Relaxed crystal structures

Ag7Zr6F31 (R-3), relaxed in PBE0:
{"group": "R-3", "cell": {"a": 14.026, "c": 9.897}, "sites": [["Ag", "3a", 0, 0, 0], ["Ag", "18f", 0.0318, 0.4455, 0.6565], ["Zr", "18f", 0.0544, 0.8669, 0.3316], ["F", "3b", 0, 0, 0.5], ["F", "18f", 0.0227, 0.4481, 0.9285], ["F", "18f", 0.036, 0.9118, 0.7129], ["F", "18f", 0.0439, 0.4318, 0.4], ["F", "18f", 0.0473, 0.2089, 0.4974], ["F", "18f", 0.0552, 0.8769, 0.1236]]}

KZrSnF7 (Pmna), relaxed in PBE0:
{"group": "Pmna", "cell": {"a": 8.436, "b": 5.988, "c": 12.545}, "sites": [["K", "4g", 0.25, 0.2871, 0.25], ["Zr", "4h", 0, 0.2488, 0.5843], ["Sn", "4h", 0, 0.2655, 0.9053], ["F", "4e", 0.3589, 0, 0], ["F", "4h", 0, 0.0013, 0.692], ["F", "4h", 0, 0.3744, 0.429], ["F", "4h", 0, 0.3836, 0.0842], ["F", "4h", 0, 0.4025, 0.7397], ["F", "8i", 0.2318, 0.3409, 0.6087]]}

KZrSnF7 (Pnma), relaxed in PBE0:
{"group": "Pnma", "cell": {"a": 9.028, "b": 7.029, "c": 10.949}, "sites": [["K", "4c", 0.028, 0.25, 0.2418], ["Zr", "4c", 0.2707, 0.25, 0.543], ["Sn", "4c", 0.2357, 0.25, 0.9103], ["F", "4c", 0.004, 0.25, 0.9415], ["F", "4c", 0.0663, 0.25, 0.4823], ["F", "4c", 0.1664, 0.25, 0.7171], ["F", "8d", 0.1906, 0.5742, 0.8884], ["F", "8d", 0.2023, 0.0175, 0.1092]]}

KZrF5 (P-1), relaxed in PBE0:
{"group": "P-1", "cell": {"a": 7.46, "b": 8.536, "c": 10.765, "alpha": 75.04, "beta": 71.59, "gamma": 65.7}, "sites": [["K", "2i", 0.2202, 0.0048, 0.2689], ["K", "2i", 0.2482, 0.6548, 0.5728], ["K", "2i", 0.275, 0.3146, 0.9297], ["Zr", "2i", 0.2177, 0.5279, 0.2452], ["Zr", "2i", 0.241, 0.8331, 0.9318], ["Zr", "2i", 0.2657, 0.1589, 0.5808], ["F", "2i", 0.0765, 0.7367, 0.3601], ["F", "2i", 0.0909, 0.0545, 0.0376], ["F", "2i", 0.1082, 0.3848, 0.6981], ["F", "2i", 0.1294, 0.6304, 0.0561], ["F", "2i", 0.1567, 0.3369, 0.2139], ["F", "2i", 0.1666, 0.009, 0.5266], ["F", "2i", 0.1714, 0.3701, 0.438], ["F", "2i", 0.19, 0.0518, 0.7772], ["F", "2i", 0.1866, 0.7478, 0.7993], ["F", "2i", 0.321, 0.738, 0.1229], ["F", "2i", 0.4337, 0.5062, 0.3257], ["F", "2i", 0.4622, 0.9212, 0.9052], ["F", "2i", 0.4757, 0.2228, 0.6098], ["F", "2i", 0.4911, 0.3866, 0.1144], ["F", "2i", 0.4894, 0.0959, 0.3982]]}

KZrF5 (P21/c), relaxed in PBE0:
{"group": "P2_1/c", "cell": {"a": 7.519, "b": 5.858, "c": 11.686, "beta": 113.59}, "sites": [["K", "4e", 0.1687, 0.1726, 0.414], ["Zr", "4e", 0.3893, 0.7475, 0.7211], ["F", "4e", 0.1724, 0.6941, 0.7722], ["F", "4e", 0.1753, 0.6954, 0.0578], ["F", "4e", 0.3439, 0.0844, 0.7776], ["F", "4e", 0.3508, 0.0863, 0.1382], ["F", "4e", 0.4964, 0.0042, 0.3674]]}

Na2ZrF6 (P21/c), relaxed in PBE0:
{"group": "P2_1/c", "cell": {"a": 5.589, "b": 5.437, "c": 16.169, "beta": 95.9}, "sites": [["Na", "4e", 0.1707, 0.0031, 0.0919], ["Na", "4e", 0.2556, 0.5358, 0.2528], ["Zr", "4e", 0.327, 0.0511, 0.4011], ["F", "4e", 0.0737, 0.2142, 0.317], ["F", "4e", 0.1089, 0.7306, 0.8647], ["F", "4e", 0.1583, 0.2242, 0.9745], ["F", "4e", 0.3684, 0.6687, 0.0118], ["F", "4e", 0.4377, 0.1797, 0.6486], ["F", "4e", 0.4786, 0.7124, 0.6649]]}

Ag2ZrF7 (C2/c), relaxed in PBE0:
{"group": "C2/c", "cell": {"a": 12.025, "b": 6.543, "c": 8.734, "beta": 120.88}, "sites": [["Ag", "8f", 0.1749, 0.0775, 0.2671], ["Zr", "4e", 0, 0.6143, 0.25], ["F", "4e", 0, 0.9689, 0.25], ["F", "8f", 0.0827, 0.3121, 0.0077], ["F", "8f", 0.128, 0.3807, 0.3575], ["F", "8f", 0.1608, 0.276, 0.7408]]}

Ag2ZrF7 (Cmcm), relaxed in PBE0:
{"group": "Cmcm", "cell": {"a": 6.967, "b": 10.92, "c": 8.135}, "sites": [["Ag", "4a", 0, 0, 0], ["Ag", "4c", 0, 0.6954, 0.25], ["Zr", "4c", 0, 0.3063, 0.25], ["F", "4c", 0, 0.4891, 0.25], ["F", "8g", 0.2889, 0.3621, 0.25], ["F", "8g", 0.1709, 0.1489, 0.25], ["F", "8f", 0, 0.2968, 0.0014]]}

ZrSnF6 (P2/c), relaxed in PBE0:
{"group": "P2/c", "cell": {"a": 6.642, "b": 5.734, "c": 7.259, "beta": 119.36}, "sites": [["Zr", "2e", 0, 0.0254, 0.25], ["Sn", "2f", 0.5, 0.5951, 0.25], ["F", "4g", 0.1061, 0.1733, 0.0231], ["F", "4g", 0.2353, 0.279, 0.4153], ["F", "4g", 0.305, 0.1519, 0.808]]}
